Relaxed point defects in PClZn2 (I-42d)

Each is one defect in a periodic cell, named by the atoms that it adds and removes. Nearby atoms may have rearranged, and its site needn't be the most stable one. Unless it was free, the lattice is the bulk crystal's, which may come from another functional.

Cl in place of one P atom (Cl13P11Zn24, charge +1, atomic moments summing to 0.5 μB), relaxed in r2SCAN:
48
Lattice="2.7657 -8.297 -5.7217 2.7657 8.297 -5.7217 8.297 -2.7657 5.7217" pbc="T T T"
P 5.561 -2.74 -8.607
P 5.502 2.707 -8.612
Zn 4.16 -3.785 -7.16
Zn 6.847 -1.636 -7.106
Zn 4.169 1.644 -7.115
P 8.271 -2.754 -5.754
Cl 5.513 -5.583 -5.682
P 2.791 -2.727 -5.705
Cl 5.531 0.019 -5.729
P 8.276 2.764 -5.739
Cl 5.484 5.507 -5.722
Cl 2.802 8.27 -5.695
Zn 7.201 -4.071 -4.253
Zn 9.344 -1.369 -4.326
Zn 7.205 1.396 -4.288
Zn 3.84 4.111 -4.284
Zn 4.121 -6.831 -4.166
Zn 12.455 -4.273 -4.161
Zn 3.843 -1.342 -4.247
Cl 5.543 -8.311 -2.925
P 8.294 -5.5 -2.874
Cl 5.504 -2.757 -2.857
Cl 11.03 -2.757 -2.915
P 8.294 0.007 -2.874
Cl 5.506 2.763 -2.852
P 2.731 0.037 -2.817
Cl 11.07 2.737 -2.822
P 8.333 5.49 -2.83
Zn 9.602 -9.714 -1.557
Zn 4.146 -4.477 -1.485
Zn 1.507 -1.373 -1.537
Zn 9.72 1.047 -1.465
Zn 6.86 4.437 -1.465
Zn 6.931 -6.577 -1.427
Zn 9.65 -4.463 -1.395
Zn 6.919 -1.081 -1.449
Zn 4.163 1.085 -1.414
Cl 8.322 -8.285 -0.02
Cl 8.29 -2.776 0.028
P 5.546 -0.017 -0.004
P 11.057 -0.033 0.004
Cl 8.299 2.805 -0.004
Zn 10.031 -6.965 1.361
Zn 6.605 -4.103 1.354
Zn 4.515 -1.426 1.429
Zn 9.947 -1.422 1.405
Zn 6.587 1.415 1.4
Cl 8.299 0.061 2.875

Cl in place of one Zn atom (Cl13P12Zn23, charge +1), relaxed in r2SCAN:
48
Lattice="2.7657 -8.297 -5.7217 2.7657 8.297 -5.7217 8.297 -2.7657 5.7217" pbc="T T T"
P 5.58 -2.69 -8.627
P 5.216 2.648 -8.569
Cl 8.569 -0.205 -8.398
Zn 7.056 -1.726 -7.211
Zn 4.319 -3.767 -7.076
Zn 4.093 1.384 -6.986
Cl 5.78 -5.356 -5.94
P 8.24 2.731 -5.808
Cl 5.451 5.483 -5.841
P 2.815 -2.803 -5.671
P 8.375 -2.791 -5.719
P 13.546 -2.664 -5.708
Cl 5.511 -0.04 -5.682
P 2.792 2.748 -5.715
Cl 3.585 -6.911 -4.255
Zn 7.292 -4.21 -4.343
Zn 9.353 -1.346 -4.319
Zn 7.171 1.419 -4.29
Zn 3.874 4.157 -4.299
Zn 12.58 -4.17 -4.229
Zn 3.766 -1.44 -4.131
Cl 5.446 -2.843 -2.865
P 8.293 0.028 -2.879
Cl 5.562 2.799 -2.886
P 8.305 -5.551 -2.84
Cl 11.016 -2.826 -2.785
P 2.732 0.058 -2.776
Zn 9.662 -9.722 -1.574
Zn 4.138 -4.525 -1.589
Zn 6.871 -6.677 -1.495
Zn 9.736 1.05 -1.466
Zn 9.699 -4.527 -1.39
Zn 6.953 -1.075 -1.42
Zn 4.163 1.157 -1.383
Zn 6.991 4.444 -1.433
Zn 1.437 -0.996 -1.242
Cl 8.308 -8.251 -0.022
Cl 8.32 -2.78 -0.012
P 5.552 -0.014 -0.003
Cl 8.352 2.759 0.046
Zn 6.641 -4.142 1.253
Zn 9.843 -6.875 1.395
Zn 9.968 -1.378 1.449
Zn 6.62 1.396 1.42
Zn 4.618 -1.351 1.558
Cl 8.323 -5.532 2.878
P 5.688 -2.869 2.865
Cl 8.301 0.05 2.886

Cl in place of one Zn atom (Cl13P12Zn23, charge -1), relaxed in r2SCAN:
48
Lattice="2.7657 -8.297 -5.7217 2.7657 8.297 -5.7217 8.297 -2.7657 5.7217" pbc="T T T"
P 5.529 -2.75 -8.63
Cl 8.482 -0.27 -8.411
P 5.327 2.986 -8.333
Zn 4.117 -3.881 -7.252
Zn 7.015 -1.825 -7.197
Zn 4.19 1.414 -7.098
Cl 5.849 -5.392 -6.185
Cl 5.498 -0.111 -5.751
P 8.185 2.738 -5.806
P 8.397 -2.822 -5.714
Cl 10.914 0.042 -5.592
P 2.796 -7.815 -5.526
Cl 5.456 5.7 -5.55
Zn 7.368 -4.399 -4.506
Zn 13.076 -4.005 -4.382
Zn 9.433 -1.384 -4.295
Zn 7.22 1.329 -4.321
Zn 3.793 4.095 -4.301
Zn 3.737 -1.609 -4.179
Cl 4.327 -5.831 -3.571
Cl 5.538 2.711 -2.972
Cl 10.968 2.698 -2.967
P 8.285 5.361 -2.996
P 8.313 -5.615 -2.867
P 8.237 -0.087 -2.874
P 2.749 -0.016 -2.91
Cl 11.036 -2.809 -2.749
Cl 5.391 -2.735 -2.713
Zn 6.669 -6.608 -1.655
Zn 6.839 -1.169 -1.454
Zn 9.616 1.038 -1.468
Zn 4.188 1.055 -1.499
Zn 6.94 4.351 -1.472
Zn 9.66 -4.497 -1.401
Zn 1.354 -0.582 -1.24
Zn 3.907 -4.196 -1.113
P 11.106 -0.024 -0.106
Cl 8.317 2.7 -0.096
P 11.033 -5.685 -0.008
Cl 8.306 -2.836 -0.022
P 5.546 -0.007 -0.004
Zn 9.774 -7.006 1.373
Zn 6.664 -4.343 1.366
Zn 10.007 -1.353 1.379
Zn 6.704 1.317 1.435
Zn 4.488 -1.344 1.485
Cl 8.384 0.031 2.697
Zn 6.838 -2.18 4.323

P in place of one Cl atom (Cl11P13Zn24, charge -2), relaxed in r2SCAN:
48
Lattice="2.7657 -8.297 -5.7217 2.7657 8.297 -5.7217 8.297 -2.7657 5.7217" pbc="T T T"
P 5.559 -2.773 -8.523
P 5.487 2.791 -8.529
Zn 4.085 -3.791 -7.143
Zn 6.647 -1.591 -6.87
Zn 4.421 1.584 -6.873
P 8.285 -2.794 -5.781
Cl 5.501 -5.551 -5.691
P 13.802 -2.758 -5.67
P 5.53 -0.004 -5.694
P 8.347 2.74 -5.688
P 2.796 2.772 -5.75
Cl 5.521 5.573 -5.667
Zn 7.152 1.109 -4.57
Zn 3.933 -1.128 -4.529
Zn 7.233 -4.165 -4.32
Zn 9.321 -1.481 -4.256
Zn 3.836 -6.886 -4.234
Zn 12.745 -4.136 -4.192
Zn 3.796 4.111 -4.234
Cl 5.582 -8.228 -2.975
P 8.316 -5.567 -2.903
Cl 10.989 -2.844 -2.925
P 2.734 -0.051 -2.867
P 8.331 0.038 -2.902
Cl 5.615 -2.83 -2.81
Cl 5.474 2.792 -2.785
Cl 11.03 2.796 -2.823
Zn 6.912 -6.608 -1.467
Zn 4.275 -4.507 -1.497
Zn 9.698 -4.481 -1.478
Zn 6.93 -1.086 -1.515
Zn 4.152 1.066 -1.491
Zn 9.723 1.062 -1.464
Zn 6.862 4.421 -1.512
Zn 9.637 -9.978 -1.382
Zn 1.371 -1.062 -1.376
P 5.548 -0.023 -0.054
Cl 8.311 -8.319 -0.02
P 11.018 -5.502 0.047
Cl 8.301 -2.748 -0.005
Cl 8.307 2.746 0.015
Zn 6.649 -4.104 1.393
Zn 4.427 -1.366 1.407
Zn 6.641 1.376 1.359
Zn 9.976 -6.894 1.471
Zn 10.035 -1.341 1.457
P 5.535 -2.754 2.845
Cl 8.259 -0.007 2.87

P in place of one Zn atom (Cl12P13Zn23, charge +3), relaxed in r2SCAN:
48
Lattice="2.7657 -8.297 -5.7217 2.7657 8.297 -5.7217 8.297 -2.7657 5.7217" pbc="T T T"
P 5.475 2.652 -8.754
P 5.593 -2.788 -8.645
Cl 8.42 -0.107 -8.395
Zn 4.164 -3.792 -7.183
Zn 6.947 -1.715 -7.176
Zn 4.176 1.385 -7.161
P 2.892 2.746 -5.852
Cl 5.56 -0.03 -5.79
Cl 5.383 -5.493 -5.664
P 8.268 -2.876 -5.746
P 2.809 -2.717 -5.707
P 13.744 -2.676 -5.699
P 8.234 2.76 -5.743
P 3.637 -6.932 -4.375
Zn 7.103 -4.189 -4.295
Zn 9.204 -1.484 -4.255
Zn 7.127 1.411 -4.288
Zn 3.914 4.101 -4.341
Zn 12.592 -4.181 -4.158
Zn 3.778 -1.417 -4.131
Cl 5.438 -2.79 -2.853
Cl 11.073 -2.79 -2.885
P 8.265 0.028 -2.884
Cl 5.537 2.763 -2.856
P 8.271 -5.487 -2.839
P 2.722 0.095 -2.8
P 8.445 5.474 -2.754
Zn 4.207 -4.431 -1.57
Zn 9.819 1.031 -1.597
Zn 9.668 -9.637 -1.518
Zn 6.863 -6.599 -1.467
Zn 1.496 -1.164 -1.37
Zn 4.21 1.097 -1.422
Zn 6.997 4.383 -1.358
Zn 9.593 -4.46 -1.338
Zn 6.977 -0.982 -1.323
Cl 2.725 -2.813 -0.144
Cl 8.317 -8.292 0.002
Cl 8.304 -2.735 0.013
P 5.543 0.046 0.081
Cl 8.368 2.808 0.055
Zn 9.824 -6.873 1.246
Zn 10.106 -1.466 1.245
Zn 6.602 -4.099 1.326
Zn 6.668 1.496 1.437
Zn 4.61 -1.228 1.704
Cl 8.379 -5.552 2.867
Cl 8.268 0.113 2.933

P in place of one Zn atom (Cl12P13Zn23, charge +1), loosely relaxed in r2SCAN:
48
Lattice="2.7657 -8.297 -5.7217 2.7657 8.297 -5.7217 8.297 -2.7657 5.7217" pbc="T T T"
P 5.511 -2.682 -8.663
P 5.391 2.539 -8.682
Cl 8.417 -0.166 -8.423
Zn 4.208 -3.79 -7.174
Zn 6.904 -1.717 -7.159
Zn 4.061 1.451 -7.093
Cl 5.867 -5.24 -6.1
P 8.241 2.747 -5.783
P 2.804 -2.805 -5.679
P 8.343 -2.746 -5.748
Cl 5.487 -0.017 -5.724
P 2.784 2.758 -5.743
Cl 5.48 5.539 -5.749
P 13.718 -2.684 -5.517
P 3.787 -6.834 -4.391
Zn 3.847 4.225 -4.364
Zn 7.299 -4.169 -4.344
Zn 9.302 -1.307 -4.33
Zn 7.134 1.427 -4.3
Zn 12.462 -4.127 -4.18
Zn 3.777 -1.464 -4.136
Cl 5.467 -2.847 -2.879
P 8.241 0.041 -2.873
Cl 11.092 2.664 -2.921
Cl 5.559 2.82 -2.929
P 8.288 -5.548 -2.847
Cl 10.947 -2.803 -2.811
P 2.755 0.029 -2.768
Zn 4.196 -4.587 -1.67
Zn 9.708 -9.798 -1.451
Zn 6.828 -6.655 -1.515
Zn 9.757 1.045 -1.534
Zn 6.931 -1.064 -1.393
Zn 4.2 1.185 -1.426
Zn 6.978 4.451 -1.42
Zn 9.607 -4.53 -1.316
Zn 1.519 -0.945 -1.137
Cl 8.32 -8.309 -0.017
Cl 8.309 -2.773 0.007
P 5.527 0.002 0.017
Cl 8.306 2.809 0.041
Zn 6.624 -4.142 1.311
Zn 9.864 -6.936 1.364
Zn 10.036 -1.399 1.439
Zn 6.624 1.384 1.44
Zn 4.584 -1.34 1.577
P 5.688 -2.829 2.909
Cl 8.301 0.024 2.935

P in place of one Zn atom (Cl12P13Zn23, charge +2, atomic moments summing to 0.6 μB), loosely relaxed in r2SCAN:
48
Lattice="2.7657 -8.297 -5.7217 2.7657 8.297 -5.7217 8.297 -2.7657 5.7217" pbc="T T T"
P 5.579 -2.768 -8.652
Cl 8.506 -0.194 -8.309
Zn 4.163 -3.791 -7.193
Zn 6.94 -1.738 -7.161
Zn 4.182 1.412 -7.173
Cl 5.554 -0.033 -5.797
P 2.888 2.74 -5.84
P 8.232 2.771 -5.764
Cl 5.437 -5.44 -5.745
P 8.264 -2.883 -5.729
P 2.796 -2.724 -5.717
P 13.752 -2.643 -5.669
Cl 11.066 0.001 -5.715
Zn 3.903 4.144 -4.366
P 3.728 -6.95 -4.313
Zn 7.118 -4.195 -4.28
Zn 9.205 -1.474 -4.262
Zn 7.146 1.42 -4.297
Zn 12.611 -4.148 -4.187
Zn 3.757 -1.432 -4.131
P 2.688 -5.628 -3.047
Cl 5.435 -2.799 -2.867
Cl 11.064 -2.787 -2.88
P 8.263 0.03 -2.881
Cl 5.525 2.775 -2.873
P 8.261 -5.503 -2.826
P 2.727 0.08 -2.792
P 8.446 5.465 -2.767
Zn 4.169 -4.467 -1.586
Zn 9.824 1.028 -1.591
Zn 9.675 -9.683 -1.494
Zn 6.866 -6.631 -1.452
Zn 4.202 1.117 -1.424
Zn 6.988 4.403 -1.369
Zn 9.589 -4.461 -1.342
Zn 1.456 -1.101 -1.325
Zn 6.964 -0.98 -1.332
Cl 2.716 -2.803 -0.161
Cl 8.304 -2.721 0.011
P 5.532 0.048 0.072
Cl 8.36 2.812 0.063
Zn 9.83 -6.888 1.254
Zn 6.596 -4.101 1.315
Zn 10.109 -1.457 1.275
Zn 6.644 1.493 1.438
Zn 4.626 -1.269 1.67
Cl 8.364 -5.555 2.861
Cl 8.264 0.098 2.925

Zn in place of one Cl atom (Cl11P12Zn25, charge +3), relaxed in r2SCAN:
48
Lattice="2.7657 -8.297 -5.7217 2.7657 8.297 -5.7217 8.297 -2.7657 5.7217" pbc="T T T"
P 5.442 -2.848 -8.557
Cl 8.232 -0.027 -8.573
Zn 3.868 -1.543 -7.484
Zn 7.13 -1.835 -7.403
Zn 3.994 2.087 -7.37
Zn 4.214 -4.276 -7.101
P 2.937 -2.808 -5.754
Cl 5.592 -5.593 -5.698
P 8.273 -2.704 -5.69
P 8.247 2.787 -5.712
P 2.783 2.876 -5.66
Cl 5.547 5.58 -5.639
Zn 12.893 -4.457 -4.651
Zn 9.24 -1.045 -4.525
Zn 4.058 4.189 -4.347
Zn 3.832 -6.932 -4.226
Zn 7.307 -4.095 -4.196
Zn 3.82 -1.702 -3.961
Zn 7.313 1.737 -3.964
P 2.824 -5.353 -2.955
P 2.885 0.014 -2.886
P 8.305 -5.549 -2.785
Cl 5.611 -2.764 -2.776
P 8.3 0.079 -2.825
Cl 5.491 2.91 -2.806
P 8.304 5.538 -2.84
Cl 11.106 -2.565 -2.723
Zn 1.426 -0.978 -1.483
Zn 6.841 -6.615 -1.417
Zn 4.1 -4.381 -1.36
Zn 6.908 -1.018 -1.434
Zn 4.2 1.065 -1.371
Zn 9.661 1.14 -1.374
Zn 6.985 4.539 -1.321
Zn 9.43 -4.547 -1.121
Cl 8.302 -8.192 0.018
P 0.051 0.001 0.01
Cl 8.275 2.774 0.019
Cl 8.361 -2.784 0.073
P 5.589 0.02 0.061
Zn 10.082 -1.468 1.337
Zn 9.799 -6.844 1.419
Zn 6.607 -4.12 1.418
Zn 4.487 -1.367 1.453
Zn 6.64 1.337 1.558
Cl 8.322 -5.472 2.783
Cl 8.348 -0.073 2.908
Zn 6.978 -1.739 4.262

Zn in place of one Cl atom (Cl11P12Zn25, charge +2, atomic moments summing to 0.5 μB), relaxed in r2SCAN:
48
Lattice="2.7657 -8.297 -5.7217 2.7657 8.297 -5.7217 8.297 -2.7657 5.7217" pbc="T T T"
P 5.528 0.004 -11.42
P 5.412 -2.782 -8.601
Cl 8.269 -0.01 -8.6
Zn 7.072 -1.736 -7.395
Zn 4.157 -4.108 -7.162
Zn 4.134 1.73 -7.229
Zn 4.45 -1.139 -6.88
Cl 5.542 -5.546 -5.751
P 2.867 -2.738 -5.796
P 8.258 -2.708 -5.744
P 2.855 2.776 -5.66
P 8.275 2.795 -5.71
Cl 5.522 5.544 -5.658
Zn 12.66 -4.246 -4.463
Zn 9.321 -1.202 -4.43
Zn 3.859 -6.911 -4.284
Zn 7.265 -4.117 -4.272
Zn 3.993 4.194 -4.29
Zn 3.8 -1.631 -4.008
Zn 7.356 1.685 -3.993
P 2.781 -5.466 -2.908
Cl 10.986 -2.771 -2.901
P 8.284 -5.532 -2.831
Cl 5.546 -2.775 -2.822
P 2.784 -0.012 -2.845
P 8.312 0.027 -2.825
Cl 5.519 2.854 -2.802
Zn 1.334 -1.055 -1.452
Zn 9.713 -9.975 -1.434
Zn 6.898 -6.602 -1.393
Zn 4.072 -4.435 -1.36
Zn 9.609 -4.389 -1.399
Zn 6.893 -1.048 -1.434
Zn 9.715 1.03 -1.364
Zn 4.136 1.061 -1.383
Zn 6.952 4.503 -1.387
Cl 8.315 -8.203 0.027
Cl 8.359 -2.749 0.013
P 5.545 0.007 0.027
Cl 8.273 2.744 -0.006
Zn 6.646 -4.093 1.394
Zn 10.031 -1.45 1.378
Zn 4.479 -1.398 1.432
Zn 9.901 -6.831 1.454
Zn 6.609 1.37 1.481
Cl 8.316 -5.507 2.806
P 5.561 -2.757 2.874
Cl 8.308 -0.018 2.891

Zn in place of one P atom (Cl12P11Zn25, charge +1), relaxed in r2SCAN:
48
Lattice="2.7657 -8.297 -5.7217 2.7657 8.297 -5.7217 8.297 -2.7657 5.7217" pbc="T T T"
Zn 4.884 -0.821 -9.334
P 5.564 -2.794 -8.526
Cl 8.344 -0.012 -8.478
P 5.448 2.848 -8.512
Zn 4.115 -3.884 -7.152
Zn 4.06 1.757 -7.095
Zn 6.863 -1.791 -6.969
Cl 5.152 -5.855 -5.744
P 2.774 -2.795 -5.707
P 8.362 -2.803 -5.651
Cl 5.513 -0.015 -5.684
Cl 11.068 0.002 -5.676
P 8.215 2.738 -5.749
P 2.75 2.91 -5.687
Cl 5.498 5.602 -5.66
Zn 9.382 -1.225 -4.391
Zn 3.904 -1.411 -4.335
Zn 3.958 4.257 -4.318
Zn 7.16 1.458 -4.197
Zn 7.328 -3.94 -4.008
Zn 3.856 -7.074 -3.786
P 2.812 0.002 -2.937
P 8.277 0.01 -2.854
Cl 5.481 2.793 -2.854
P 8.183 5.475 -2.869
P 8.305 -5.541 -2.789
Cl 5.511 -2.74 -2.828
Cl 11.126 -2.708 -2.749
Zn 6.85 -1.041 -1.456
Zn 6.925 -6.631 -1.362
Zn 9.67 -4.442 -1.353
Zn 6.907 4.308 -1.368
Zn 4.034 -4.374 -1.333
Zn 3.934 1.038 -1.271
Zn 9.522 1.097 -1.321
Cl 8.292 -2.751 0.037
P 5.485 0.014 0.011
Zn 0.117 0.068 -0.034
Cl 8.24 2.764 -0.03
Zn 9.931 -6.988 1.341
Zn 6.506 -4.124 1.337
Zn 6.544 1.518 1.326
Zn 4.416 -1.428 1.381
Zn 10.05 -1.336 1.377
Cl 8.202 -5.554 2.739
Cl 8.286 0.022 2.772
Zn 9.227 -3.655 3.568
Zn 7.265 -1.906 3.668

Zn in place of one P atom (Cl12P11Zn25, charge +3), relaxed in r2SCAN:
48
Lattice="2.7657 -8.297 -5.7217 2.7657 8.297 -5.7217 8.297 -2.7657 5.7217" pbc="T T T"
P 5.561 -2.473 -8.829
P 5.542 2.616 -8.676
Zn 3.993 -3.535 -7.546
Zn 6.723 -1.651 -7.073
Zn 4.191 1.606 -7.039
Zn 12.303 -2.377 -6.562
P 8.222 -2.763 -5.816
P 2.853 -2.72 -5.766
P 8.234 2.741 -5.779
Cl 5.475 0.026 -5.72
Cl 11.041 0.012 -5.693
Cl 5.553 -5.618 -5.64
Zn 12.345 -4.166 -4.405
Zn 13.151 -1.8 -4.394
Zn 9.213 -1.3 -4.406
Zn 3.766 4.207 -4.375
Zn 7.265 -4.089 -4.265
Zn 3.794 -1.253 -4.308
Zn 7.098 1.549 -4.216
Zn 4.772 -6.506 -3.714
Cl 11.093 2.529 -3.024
Cl 5.407 2.867 -2.994
Cl 5.436 -2.768 -2.869
Cl 10.954 -2.684 -2.884
P 8.147 0.019 -2.925
Cl 5.72 -8.347 -2.788
P 8.3 -5.491 -2.833
P 2.639 0.083 -2.827
P 8.471 5.35 -2.712
Zn 1.638 -1.729 -2.031
Zn 6.691 4.416 -1.631
Zn 4.21 -4.322 -1.472
Zn 9.658 0.88 -1.526
Zn 6.865 -1.108 -1.445
Zn 7.023 -6.592 -1.331
Zn 9.569 -4.434 -1.291
Zn 3.929 0.836 -1.143
Cl 2.666 -2.87 -0.299
Cl 8.262 -2.75 0.036
P 11.038 -0.029 -0.021
Cl 8.242 2.82 -0.036
P 5.616 0.015 0.068
Zn 10.063 -7.023 1.198
Zn 6.584 -4.113 1.276
Zn 9.847 -1.281 1.456
Zn 6.698 1.465 1.463
Zn 4.974 -1.208 1.809
Cl 8.354 0.178 2.77

Zn in place of one P atom (Cl12P11Zn25, charge +5), relaxed in r2SCAN:
48
Lattice="2.7657 -8.297 -5.7217 2.7657 8.297 -5.7217 8.297 -2.7657 5.7217" pbc="T T T"
P 5.561 -2.649 -8.753
P 5.609 2.603 -8.545
Zn 4.233 -3.683 -7.211
Zn 6.73 -1.572 -7.161
Zn 4.529 1.721 -6.682
P 8.104 -2.851 -5.923
P 8.26 2.742 -5.782
Cl 5.487 5.456 -5.796
Cl 5.519 -5.606 -5.671
P 2.93 -2.654 -5.689
P 2.788 2.669 -5.678
Cl 5.626 -0.011 -5.594
Zn 8.908 -1.408 -4.47
Zn 7.205 -4.101 -4.278
Zn 12.114 -4.734 -4.199
Zn 3.833 -1.211 -4.189
Zn 7.228 1.543 -4.159
Zn 3.813 3.991 -4.172
Zn 4.575 -6.663 -3.908
Zn 12.114 -1.069 -3.879
Cl 10.927 -2.878 -3.353
Cl 5.648 -8.386 -2.894
P 8.354 -5.486 -2.893
Cl 5.47 -2.753 -2.858
P 8.332 0.032 -2.898
Cl 11.199 2.567 -2.863
Cl 5.52 2.767 -2.888
P 8.452 5.339 -2.805
P 2.637 0.105 -2.75
Zn 1.695 -1.65 -1.79
Zn 6.86 -6.494 -1.562
Zn 6.906 -1.042 -1.519
Zn 9.838 0.913 -1.503
Zn 6.827 4.42 -1.529
Zn 4.237 -4.217 -1.375
Zn 4.081 0.988 -1.275
Zn 9.521 -4.603 -1.181
Cl 8.196 2.647 -0.176
Cl 8.535 -8.404 -0.1
Cl 8.312 -2.795 -0.019
P 5.554 -0.099 0.011
Zn 6.636 -4.051 1.183
Zn 9.886 -1.499 1.348
Zn 6.556 1.406 1.345
Zn 4.636 -1.559 1.448
Zn 10.301 -6.744 1.556
Cl 8.357 0.122 2.844
Zn 6.722 -1.177 3.722

Zn in place of one P atom (Cl12P11Zn25, charge -1), relaxed in r2SCAN:
48
Lattice="2.7657 -8.297 -5.7217 2.7657 8.297 -5.7217 8.297 -2.7657 5.7217" pbc="T T T"
P 5.627 -2.459 -8.742
P 5.549 2.605 -8.57
Cl 8.527 -0.114 -8.271
Zn 4.097 -3.459 -7.387
Zn 7.09 -1.839 -7.165
Zn 4.053 1.697 -7.11
Cl 5.62 -5.214 -6
P 8.243 2.673 -5.713
P 2.739 2.841 -5.665
P 8.366 -2.776 -5.596
Cl 11.042 -0.061 -5.621
Cl 5.706 5.347 -5.59
Cl 5.335 0.046 -5.481
Zn 3.085 6.945 -5.018
Zn 7.163 -4.201 -4.313
Zn 3.67 -1.358 -4.152
Zn 7.047 1.4 -4.245
Zn 3.895 4.126 -4.167
Zn 9.383 -1.372 -4.128
Zn 3.952 -7.398 -3.835
Cl 10.951 2.507 -3.147
Cl 5.453 2.775 -2.86
P 8.211 -5.514 -2.803
Cl 5.368 -2.73 -2.83
P 8.176 0.025 -2.817
P 8.379 5.484 -2.799
Cl 10.914 -2.668 -2.658
P 2.363 -0.057 -2.725
Zn 6.718 -1.031 -1.46
Zn 4.123 -4.533 -1.431
Zn 9.579 -4.348 -1.399
Zn 6.997 -6.685 -1.277
Zn 9.484 1.049 -1.282
Zn 7.023 4.451 -1.292
Zn 3.732 0.972 -1.209
Zn 0.848 0.779 -0.449
Cl 8.164 2.735 -0.051
P 11.019 -5.489 -0.016
Cl 8.182 -2.731 0.019
P 5.369 0.023 0.032
Zn 10.163 -7.229 1.184
Zn 6.537 -4.256 1.444
Zn 4.526 -1.563 1.394
Zn 9.928 -1.349 1.421
Zn 6.51 1.474 1.386
Cl 8.317 0.348 2.569
Zn 7.247 -1.658 4.001
Zn 8.984 -4.163 4.065

Zn in place of one P atom (Cl12P11Zn25, charge -3), relaxed in r2SCAN:
48
Lattice="2.7657 -8.297 -5.7217 2.7657 8.297 -5.7217 8.297 -2.7657 5.7217" pbc="T T T"
P 5.658 -2.685 -8.609
P 5.541 2.71 -8.624
Cl 8.403 -0.051 -8.478
Zn 7.35 -1.939 -7.35
Zn 4.278 -3.589 -7.059
Zn 4.154 1.666 -7.15
Zn 10.65 -3.356 -6.363
Cl 5.649 -5.308 -5.792
P 8.164 2.66 -5.761
P 8.523 -2.777 -5.644
Zn 12.675 -2.296 -5.556
Cl 5.352 -0.003 -5.569
Cl 10.872 0.197 -5.558
Cl 5.582 5.377 -5.645
Zn 2.657 6.709 -4.918
Zn 3.65 -7.093 -4.469
Zn 7.346 -4.234 -4.388
Zn 7.015 1.323 -4.307
Zn 3.906 4.06 -4.222
Zn 3.654 -1.368 -4.094
Zn 9.285 -1.309 -4.125
Cl 10.907 2.615 -3.022
Cl 5.451 2.678 -2.905
P 8.207 5.482 -2.905
P 8.283 -5.546 -2.806
Cl 5.44 -2.741 -2.813
P 8.138 0.06 -2.775
P 2.537 0.021 -2.666
Cl 10.861 -2.65 -2.561
Zn 4.153 1.094 -1.509
Zn 6.891 -6.652 -1.391
Zn 4.034 -4.454 -1.405
Zn 9.643 -4.372 -1.39
Zn 6.825 -1.125 -1.351
Zn 9.618 1.132 -1.429
Zn 0.895 -0.254 -0.973
Cl 8.186 -2.787 -0.031
P 5.404 -0.016 0.031
P 11.073 0.051 -0.037
Cl 8.177 2.54 -0.004
P 11.011 -5.504 0.061
Zn 9.891 -6.985 1.421
Zn 4.337 -1.496 1.37
Zn 6.557 1.375 1.415
Zn 6.411 -4.372 1.522
Zn 10.113 -1.31 1.473
Cl 8.362 0.232 2.618
Zn 7.417 -1.9 3.513

Zn in place of one P atom (Cl12P11Zn25, charge +2, atomic moments summing to 0.5 μB), relaxed in r2SCAN:
48
Lattice="2.7657 -8.297 -5.7217 2.7657 8.297 -5.7217 8.297 -2.7657 5.7217" pbc="T T T"
P 5.524 -2.636 -8.712
P 5.444 2.487 -8.735
Zn 3.977 -3.585 -7.372
Zn 4.121 1.485 -7.101
Zn 6.74 -1.781 -7.028
Cl 5.379 5.402 -5.98
P 8.127 2.735 -5.845
P 8.292 -2.761 -5.739
Cl 5.44 -0.05 -5.672
Cl 10.944 0.039 -5.656
P 2.78 2.704 -5.74
Cl 5.58 -5.571 -5.595
Zn 13.344 -1.794 -4.942
Zn 3.774 -1.302 -4.252
Zn 9.223 -1.252 -4.348
Zn 7.301 -4.102 -4.226
Zn 12.526 -3.972 -4.219
Zn 7.091 1.555 -4.198
Zn 3.782 4.067 -4.244
Zn 4.678 -6.583 -3.754
Cl 5.397 -2.766 -2.858
P 8.164 0.07 -2.869
Cl 11.052 2.512 -2.93
Cl 5.511 2.921 -2.899
Cl 5.685 -8.392 -2.822
P 8.291 -5.531 -2.8
P 2.569 0.061 -2.805
Cl 10.852 -2.736 -2.693
Zn 1.559 -1.72 -1.931
Zn 4.013 -4.438 -1.574
Zn 6.838 -1.095 -1.462
Zn 9.635 0.959 -1.415
Zn 6.986 4.494 -1.404
Zn 6.992 -6.606 -1.297
Zn 9.606 -4.397 -1.339
Zn 3.898 0.897 -1.185
P 11.041 -5.509 0.037
Cl 8.201 -2.735 -0.016
P 5.563 0.034 0.032
Cl 8.324 2.84 0.05
Zn 9.969 -7.081 1.247
Zn 6.384 -4.046 1.18
Zn 9.86 -1.377 1.353
Zn 6.651 1.53 1.375
Zn 4.896 -1.232 1.743
Cl 8.333 0.13 2.717
P 5.812 -2.85 2.996
Zn 7.505 -1.812 4.139

Zn in place of one P atom (Cl12P11Zn25, charge +4, atomic moments summing to 0.6 μB), relaxed in r2SCAN:
48
Lattice="2.7657 -8.297 -5.7217 2.7657 8.297 -5.7217 8.297 -2.7657 5.7217" pbc="T T T"
P 5.63 -2.827 -8.658
P 5.565 2.614 -8.625
Zn 6.88 -1.612 -7.215
Zn 4.326 -3.828 -7.064
Zn 4.63 1.641 -6.77
P 8.25 -2.718 -5.803
Cl 5.606 -5.603 -5.738
P 2.824 -2.833 -5.694
Cl 5.61 -0.077 -5.611
Zn 9.33 -1.31 -4.456
Zn 7.267 -4.062 -4.28
Zn 3.786 -1.368 -4.253
Zn 3.888 3.994 -4.317
Zn 7.324 1.436 -4.219
Zn 4.609 -6.56 -3.89
Zn 12.187 -4.631 -3.902
Cl 5.608 -8.424 -2.989
Cl 10.956 -2.978 -2.958
P 8.279 -5.561 -2.934
Cl 5.545 -2.769 -2.888
P 2.712 0.094 -2.861
Cl 5.559 2.747 -2.915
P 8.413 0.012 -2.818
Zn 11.07 -0.283 -2.721
Cl 11.036 2.806 -2.71
Zn 1.75 -1.606 -1.81
Zn 4.231 -4.452 -1.554
Zn 6.948 -6.625 -1.466
Zn 6.986 -1.206 -1.508
Zn 4.255 1.031 -1.515
Zn 6.832 4.549 -1.543
Zn 9.683 -4.64 -1.428
Zn 9.59 1.257 -1.245
Cl 8.403 -8.33 -0.294
P 5.531 -5.579 -0.069
Cl 2.74 -2.831 -0.094
Cl 8.33 -2.844 -0.065
P 5.593 -0.103 -0.114
P 11.097 -0.099 -0.097
Cl 8.285 2.807 -0.039
Zn 6.667 -4.11 1.214
Zn 9.911 -1.523 1.249
Zn 10.043 -7.12 1.291
Zn 4.52 -1.531 1.267
Zn 6.501 1.337 1.336
P 5.587 -2.882 2.769
Cl 8.355 0.063 2.753
Zn 6.631 -1.135 3.629
